Relaxed crystal structures

Cd4OS3 (Pmn21), relaxed in r2SCAN:
{"group": "Pmn2_1", "cell": {"a": 8.023, "b": 6.958, "c": 6.504}, "sites": [["Cd", "2a", 0, 0.1265, 0], ["Cd", "2a", 0, 0.8215, 0.4491], ["Cd", "4b", 0.2284, 0.6795, 0.0022], ["O", "2a", 0, 0.8267, 0.1101], ["S", "2a", 0, 0.1543, 0.6093], ["S", "4b", 0.2466, 0.3297, 0.1117]]}
